Relaxed structures: Fm-3m Cu(100) on Fm-3m SrTe(100)

17 cells of Cu(100) on 5 of SrTe(100), with [035] along [01-3]; the film is strained by +1.5% and +1.5% in the plane and −2.2% along its normal. The learned potential PET-MAD placed the film on the substrate, for up to three pairs of terminations. DFT then relaxed up to 6 Å on each side of the interface, with the rest of the substrate held and the rest of the film rigid, and the same atoms of each slab alone.

The interface (Cu119Sr30Te30), relaxed in r2SCAN+rVV10:
179
Lattice="4.723 9.446 0 -9.446 4.723 0 0 0 43.2" pbc="T T F"
Te -9.442 4.727 6.797
Te -4.719 4.727 6.797
Te 0.004 4.727 6.797
Te -4.719 9.45 6.797
Te 0.004 9.45 6.797
Sr -2.355 2.364 6.923
Sr -7.078 7.087 6.923
Sr -2.355 7.087 6.923
Sr 2.368 7.087 6.923
Sr -2.355 11.81 6.923
Sr -9.439 4.728 10.138
Sr -4.716 4.728 10.138
Sr 0.007 4.728 10.138
Sr -4.716 9.45 10.138
Sr 0.007 9.45 10.138
Te -2.358 2.365 10.181
Te -7.081 7.089 10.181
Te -2.358 7.089 10.181
Te 2.365 7.089 10.181
Te -2.358 11.812 10.181
Te 0 0 13.488
Sr -2.361 2.361 13.488
Te -4.723 4.723 13.488
Te 0 4.723 13.488
Sr -7.085 7.085 13.488
Sr -2.361 7.085 13.488
Sr 2.361 7.085 13.488
Te -4.723 9.446 13.488
Te 0 9.446 13.488
Sr -2.362 11.808 13.488
Sr 0 0 16.828
Te -2.361 2.361 16.828
Sr -4.723 4.723 16.828
Sr 0 4.723 16.828
Te -7.085 7.085 16.828
Te -2.361 7.085 16.828
Te 2.361 7.085 16.828
Sr -4.723 9.446 16.828
Sr 0 9.446 16.828
Te -2.362 11.808 16.828
Sr -2.365 2.352 20.11
Te -4.726 4.731 20.131
Te 0.007 4.718 20.131
Te -4.724 9.436 20.137
Te -0.018 9.437 20.132
Te -4.721 14.152 20.133
Sr -7.092 7.073 20.167
Sr -2.357 7.074 20.169
Sr 2.354 7.083 20.161
Sr -2.36 11.807 20.166
Te -2.367 2.348 23.351
Sr -4.687 4.691 23.415
Sr -0.018 4.664 23.417
Sr -4.73 9.441 23.408
Sr 4.673 9.445 23.425
Sr 0.014 9.469 23.423
Te 2.32 7.038 23.538
Te -7.055 7.042 23.585
Te -2.344 7.093 23.605
Te -2.388 11.824 23.57
Cu -2.388 2.188 26.022
Cu 2.616 8.063 26.049
Cu 1.188 2.47 26.053
Cu -6.277 5.546 26.113
Cu -2.67 5.785 26.059
Cu 0.967 6.082 26.12
Cu -4.602 7.479 26.136
Cu -1.014 7.763 26.083
Cu -6.551 9.12 26.142
Cu -1.254 11.355 26.057
Cu -3.235 13.01 26.087
Cu -4.337 3.866 26.248
Cu -2.959 9.425 26.159
Cu -4.907 11.069 26.172
Cu -0.441 0.522 26.272
Cu -0.719 4.144 26.251
Cu 0.66 9.694 26.269
Cu -6.165 3.72 27.845
Cu 1.103 4.274 27.844
Cu -8.061 5.386 27.846
Cu -4.473 5.688 27.838
Cu -0.864 5.971 27.841
Cu 0.803 7.867 27.849
Cu -4.756 9.268 27.834
Cu -1.163 9.555 27.846
Cu -0.584 2.334 27.871
Cu -2.527 4.002 27.867
Cu 2.742 6.229 27.869
Cu -6.428 7.326 27.871
Cu -2.801 7.6 27.869
Cu 2.469 9.834 27.873
Cu -3.074 11.229 27.867
Cu 0.525 11.507 27.869
Cu -5.03 12.868 27.851
Cu -0.438 0.518 29.626
Cu -2.391 2.195 29.614
Cu 1.22 2.468 29.615
Cu -4.343 3.872 29.623
Cu -0.715 4.148 29.623
Cu -6.273 5.524 29.623
Cu -2.667 5.803 29.616
Cu 0.939 6.075 29.624
Cu -4.615 7.475 29.624
Cu -1 7.755 29.622
Cu 2.607 8.027 29.615
Cu -6.553 9.141 29.624
Cu -2.954 9.414 29.623
Cu 0.655 9.688 29.625
Cu -4.888 11.074 29.623
Cu -1.278 11.363 29.616
Cu -3.23 13.03 29.622
Cu -0.585 2.332 31.382
Cu -6.142 3.721 31.382
Cu -2.53 3.998 31.382
Cu 1.082 4.276 31.382
Cu -8.086 5.388 31.382
Cu -4.475 5.665 31.382
Cu -0.863 5.943 31.382
Cu 2.749 6.221 31.382
Cu -6.419 7.332 31.382
Cu -2.808 7.61 31.382
Cu 0.804 7.888 31.382
Cu -4.752 9.277 31.382
Cu -1.141 9.555 31.382
Cu 2.471 9.833 31.382
Cu -3.086 11.222 31.382
Cu 0.526 11.5 31.382
Cu -5.03 12.889 31.382
Cu -0.447 0.526 33.096
Cu -2.392 2.193 33.096
Cu 1.22 2.471 33.096
Cu -4.336 3.86 33.096
Cu -0.725 4.138 33.096
Cu -6.281 5.527 33.096
Cu -2.669 5.805 33.096
Cu 0.942 6.083 33.096
Cu -4.614 7.472 33.096
Cu -1.002 7.75 33.096
Cu 2.609 8.027 33.096
Cu -6.559 9.139 33.096
Cu -2.947 9.417 33.096
Cu 0.665 9.694 33.096
Cu -4.892 11.084 33.096
Cu -1.28 11.361 33.096
Cu -3.225 13.028 33.096
Cu -0.588 2.33 34.839
Cu -6.145 3.719 34.839
Cu -2.533 3.997 34.839
Cu 1.079 4.275 34.839
Cu -8.089 5.386 34.839
Cu -4.478 5.664 34.839
Cu -0.866 5.942 34.839
Cu 2.746 6.22 34.839
Cu -6.422 7.331 34.839
Cu -2.811 7.609 34.839
Cu 0.801 7.887 34.839
Cu -4.755 9.276 34.839
Cu -1.144 9.554 34.839
Cu 2.468 9.832 34.839
Cu -3.088 11.221 34.839
Cu 0.523 11.498 34.839
Cu -5.033 12.888 34.839
Cu -0.449 0.524 36.519
Cu -2.394 2.191 36.519
Cu 1.218 2.469 36.519
Cu -4.339 3.858 36.519
Cu -0.727 4.136 36.519
Cu -6.284 5.525 36.519
Cu -2.672 5.802 36.519
Cu 0.94 6.08 36.519
Cu -4.617 7.469 36.519
Cu -1.005 7.747 36.519
Cu 2.607 8.025 36.519
Cu -6.562 9.136 36.519
Cu -2.95 9.414 36.519
Cu 0.662 9.692 36.519
Cu -4.895 11.081 36.519
Cu -1.283 11.359 36.519
Cu -3.228 13.026 36.519

The strained slab of Fm-3m Cu(100) alone (Cu119), relaxed in r2SCAN+rVV10:
119
Lattice="4.723 9.446 0 -9.446 4.723 0 0 0 24" pbc="T T F"
Cu -0.443 0.52 6.792
Cu -2.388 2.187 6.792
Cu 1.224 2.465 6.792
Cu -4.333 3.854 6.792
Cu -0.721 4.131 6.792
Cu -6.277 5.521 6.792
Cu -2.666 5.798 6.792
Cu 0.946 6.076 6.792
Cu -4.611 7.465 6.792
Cu -0.999 7.743 6.792
Cu 2.613 8.021 6.792
Cu -6.555 9.133 6.792
Cu -2.944 9.41 6.792
Cu 0.668 9.688 6.792
Cu -4.888 11.077 6.792
Cu -1.277 11.355 6.792
Cu -3.222 13.022 6.792
Cu -0.582 2.326 8.48
Cu -6.139 3.715 8.48
Cu -2.527 3.993 8.48
Cu 1.085 4.271 8.48
Cu -8.084 5.382 8.48
Cu -4.472 5.66 8.481
Cu -0.86 5.937 8.48
Cu 2.752 6.215 8.48
Cu -6.417 7.327 8.481
Cu -2.805 7.604 8.48
Cu 0.807 7.882 8.48
Cu -4.75 9.271 8.48
Cu -1.138 9.549 8.48
Cu 2.474 9.827 8.48
Cu -3.083 11.216 8.48
Cu 0.529 11.494 8.48
Cu -5.027 12.883 8.48
Cu -0.443 0.52 10.242
Cu -2.388 2.187 10.242
Cu 1.224 2.465 10.242
Cu -4.333 3.854 10.242
Cu -0.721 4.132 10.242
Cu -6.277 5.521 10.242
Cu -2.666 5.799 10.242
Cu 0.946 6.076 10.242
Cu -4.61 7.466 10.242
Cu -0.999 7.743 10.242
Cu 2.613 8.021 10.242
Cu -6.555 9.133 10.242
Cu -2.943 9.41 10.242
Cu 0.668 9.688 10.242
Cu -4.888 11.077 10.242
Cu -1.277 11.355 10.242
Cu -3.221 13.022 10.242
Cu -0.582 2.326 12
Cu -6.138 3.715 12
Cu -2.527 3.993 12
Cu 1.085 4.271 12
Cu -8.083 5.382 12
Cu -4.471 5.66 12
Cu -0.86 5.938 12
Cu 2.752 6.215 12
Cu -6.416 7.327 12
Cu -2.804 7.604 12
Cu 0.807 7.882 12
Cu -4.749 9.271 12
Cu -1.138 9.549 12
Cu 2.474 9.827 12
Cu -3.082 11.216 12
Cu 0.529 11.494 12
Cu -5.027 12.883 12
Cu -0.444 0.52 13.713
Cu -2.388 2.188 13.713
Cu 1.223 2.465 13.713
Cu -4.333 3.854 13.713
Cu -0.721 4.132 13.713
Cu -6.278 5.521 13.713
Cu -2.666 5.799 13.713
Cu 0.946 6.077 13.713
Cu -4.611 7.466 13.713
Cu -0.999 7.744 13.713
Cu 2.612 8.022 13.713
Cu -6.556 9.133 13.713
Cu -2.944 9.411 13.713
Cu 0.668 9.689 13.713
Cu -4.889 11.078 13.713
Cu -1.277 11.356 13.713
Cu -3.222 13.023 13.713
Cu -0.585 2.325 15.457
Cu -6.141 3.714 15.457
Cu -2.53 3.992 15.457
Cu 1.082 4.269 15.457
Cu -8.086 5.381 15.457
Cu -4.474 5.659 15.457
Cu -0.863 5.936 15.457
Cu 2.749 6.214 15.457
Cu -6.419 7.325 15.457
Cu -2.807 7.603 15.457
Cu 0.804 7.881 15.457
Cu -4.752 9.27 15.457
Cu -1.141 9.548 15.457
Cu 2.471 9.826 15.457
Cu -3.085 11.215 15.457
Cu 0.526 11.493 15.457
Cu -5.03 12.882 15.457
Cu -0.446 0.518 17.137
Cu -2.391 2.185 17.137
Cu 1.221 2.463 17.137
Cu -4.336 3.852 17.137
Cu -0.724 4.13 17.137
Cu -6.28 5.519 17.137
Cu -2.669 5.797 17.137
Cu 0.943 6.075 17.137
Cu -4.614 7.464 17.137
Cu -1.002 7.742 17.137
Cu 2.61 8.019 17.137
Cu -6.558 9.131 17.137
Cu -2.947 9.408 17.137
Cu 0.665 9.686 17.137
Cu -4.891 11.075 17.137
Cu -1.28 11.353 17.137
Cu -3.225 13.02 17.137
